Relaxed structures from a DFT study of CCHC(CHC)CHC adsorbed on Co(0001)

They can include metastable forms and reference structures, such as a clean host or a free molecule. Learned potentials proposed many of the starting structures, and made any amorphous part.

A slab (C7Co64H3, net moment 99.5 μB), relaxed in rev-vdW-DF2 with the first 32 atoms held:
74
Lattice="9.913 0 0 -4.9565 8.5849 0 0 0 22.5" pbc="T T F"
Co 0 1.431 6
Co 2.478 1.431 6
Co 4.957 1.431 6
Co 7.435 1.431 6
Co -1.239 3.577 6
Co 1.239 3.577 6
Co 3.717 3.577 6
Co 6.196 3.577 6
Co -2.478 5.723 6
Co 0 5.723 6
Co 2.478 5.723 6
Co 4.957 5.723 6
Co -3.717 7.87 6
Co -1.239 7.87 6
Co 1.239 7.87 6
Co 3.717 7.87 6
Co 1.239 0.715 8.001
Co 3.717 0.715 8.001
Co 6.196 0.715 8.001
Co 8.674 0.715 8.001
Co 0 2.862 8.001
Co 2.478 2.862 8.001
Co 4.957 2.862 8.001
Co 7.435 2.862 8.001
Co -1.239 5.008 8.001
Co 1.239 5.008 8.001
Co 3.717 5.008 8.001
Co 6.196 5.008 8.001
Co -2.478 7.154 8.001
Co 0 7.154 8.001
Co 2.478 7.154 8.001
Co 4.957 7.154 8.001
Co 0.015 1.427 10.018
Co 2.491 1.418 10.032
Co 4.962 1.424 10.046
Co 7.426 1.428 10.026
Co -1.244 3.579 10.031
Co 1.238 3.571 10.026
Co 3.718 3.562 10.029
Co 6.189 3.567 10.021
Co 2.474 5.704 9.997
Co 4.962 5.714 10.01
Co -3.709 7.867 10.037
Co 1.229 7.88 10.032
Co 3.719 7.861 10.016
Co -2.475 5.74 10.052
Co 0 5.743 10.051
Co -1.24 7.87 10.061
Co 8.73 0.723 11.947
Co 3.72 4.971 11.933
Co 2.504 7.076 11.93
Co 1.257 0.738 12.041
Co 3.725 0.733 11.985
Co 2.477 2.844 11.967
Co 0.019 2.876 11.951
Co 4.942 2.866 11.978
Co 7.432 2.932 12.023
Co -1.238 5.033 11.978
Co 1.234 4.98 11.954
Co 6.206 4.981 11.953
Co 4.939 7.087 11.973
Co 6.196 0.73 12.145
Co -0.013 7.148 12.107
Co -2.458 7.152 12.129
C 7.498 1.535 13.211
C -3.816 7.891 13.25
C 1.323 7.807 13.252
C 8.559 0.953 13.952
C 2.45 7.306 13.962
C 5.009 7.415 14.039
C 3.699 8.092 13.984
H -0.596 1.543 14.477
H 2.418 6.379 14.544
H 5.111 6.523 14.669

A slab (C7Co64H3, net moment 99.1 μB), relaxed in rev-vdW-DF2 with the first 32 atoms held:
74
Lattice="9.913 0 0 -4.9565 8.5849 0 0 0 22.5" pbc="T T F"
Co 0 1.431 6
Co 2.478 1.431 6
Co 4.957 1.431 6
Co 7.435 1.431 6
Co -1.239 3.577 6
Co 1.239 3.577 6
Co 3.717 3.577 6
Co 6.196 3.577 6
Co -2.478 5.723 6
Co 0 5.723 6
Co 2.478 5.723 6
Co 4.957 5.723 6
Co -3.717 7.87 6
Co -1.239 7.87 6
Co 1.239 7.87 6
Co 3.717 7.87 6
Co 1.239 0.715 8.001
Co 3.717 0.715 8.001
Co 6.196 0.715 8.001
Co 8.674 0.715 8.001
Co 0 2.862 8.001
Co 2.478 2.862 8.001
Co 4.957 2.862 8.001
Co 7.435 2.862 8.001
Co -1.239 5.008 8.001
Co 1.239 5.008 8.001
Co 3.717 5.008 8.001
Co 6.196 5.008 8.001
Co -2.478 7.154 8.001
Co 0 7.154 8.001
Co 2.478 7.154 8.001
Co 4.957 7.154 8.001
Co -0.008 1.424 10.044
Co 2.487 1.44 10.036
Co 4.948 1.428 10.033
Co 7.439 1.419 10.037
Co -1.235 3.586 10.045
Co 1.248 3.57 10.046
Co 3.719 3.572 10.02
Co 6.197 3.561 10.017
Co -2.473 5.725 10.022
Co -0.009 5.723 10.04
Co 2.467 5.731 10.017
Co 4.959 5.723 10.018
Co -3.7 7.876 10.015
Co -1.231 7.861 10.031
Co 1.243 7.879 10.032
Co 3.716 7.871 10.021
Co 3.681 5.055 11.95
Co 5.018 7.168 11.947
Co 1.274 0.741 11.955
Co 3.719 0.685 11.973
Co 6.172 0.728 11.974
Co 4.977 2.835 12.036
Co 7.443 2.82 11.954
Co 0.003 2.859 11.981
Co 6.177 4.947 11.951
Co 1.204 5.021 11.957
Co 2.447 7.149 12.037
Co -2.463 7.18 12.038
Co 0.026 7.166 11.974
Co 8.673 0.734 12.081
Co 2.464 2.851 12.082
Co -1.218 4.996 12.082
C 3.757 3.627 13.209
C -2.541 5.73 13.211
C 3.742 7.81 13.209
C 4.957 5.723 13.94
C 3.792 4.826 13.98
C 6.315 5.163 13.982
C 4.762 7.179 13.98
H 6.478 4.266 14.589
H 2.934 5.132 14.588
H -4.456 7.769 14.587

A slab (C7Co64H3, net moment 99.9 μB), relaxed in rev-vdW-DF2 with the first 32 atoms held:
74
Lattice="9.913 0 0 -4.9565 8.5849 0 0 0 22.5" pbc="T T F"
Co 0 1.431 6
Co 2.478 1.431 6
Co 4.957 1.431 6
Co 7.435 1.431 6
Co -1.239 3.577 6
Co 1.239 3.577 6
Co 3.717 3.577 6
Co 6.196 3.577 6
Co -2.478 5.723 6
Co 0 5.723 6
Co 2.478 5.723 6
Co 4.957 5.723 6
Co -3.717 7.87 6
Co -1.239 7.87 6
Co 1.239 7.87 6
Co 3.717 7.87 6
Co 1.239 0.715 8.001
Co 3.717 0.715 8.001
Co 6.196 0.715 8.001
Co 8.674 0.715 8.001
Co 0 2.862 8.001
Co 2.478 2.862 8.001
Co 4.957 2.862 8.001
Co 7.435 2.862 8.001
Co -1.239 5.008 8.001
Co 1.239 5.008 8.001
Co 3.717 5.008 8.001
Co 6.196 5.008 8.001
Co -2.478 7.154 8.001
Co 0 7.154 8.001
Co 2.478 7.154 8.001
Co 4.957 7.154 8.001
Co 0.009 1.426 10.03
Co 2.47 1.431 10.046
Co 7.427 1.437 10.015
Co -1.243 3.575 9.986
Co 1.261 3.574 10.039
Co 3.72 3.562 10.04
Co -2.482 5.724 10.018
Co 0.004 5.724 10.021
Co 2.487 5.717 10.028
Co 4.949 5.716 10.008
Co -3.714 7.872 10.03
Co -1.232 7.868 10.017
Co 1.249 7.869 10.006
Co 3.728 7.861 10.019
Co 4.958 1.438 10.06
Co 6.18 3.572 10.055
Co -0.01 2.946 11.94
Co -1.238 5.052 11.938
Co 2.466 7.146 11.946
Co 3.707 0.702 11.966
Co 6.166 0.72 12.05
Co 8.627 0.682 11.957
Co 7.45 2.942 11.98
Co 1.254 5.042 11.958
Co 3.724 4.98 11.965
Co 6.179 5.04 11.957
Co 4.991 7.124 12.024
Co -2.457 7.159 11.964
Co 0.014 7.173 11.956
Co 2.477 2.839 12.111
Co 4.961 2.841 12.14
Co 1.235 0.707 12.188
C 6.31 2.118 13.289
C 1.162 2.216 13.298
C 4.892 8.475 13.26
C 8.784 0.487 13.979
C 8.701 1.932 14.019
C 0.033 2.716 13.994
C 7.393 2.608 14.067
H 3.058 8.491 14.496
H 0.059 3.656 14.559
H 7.289 3.508 14.685
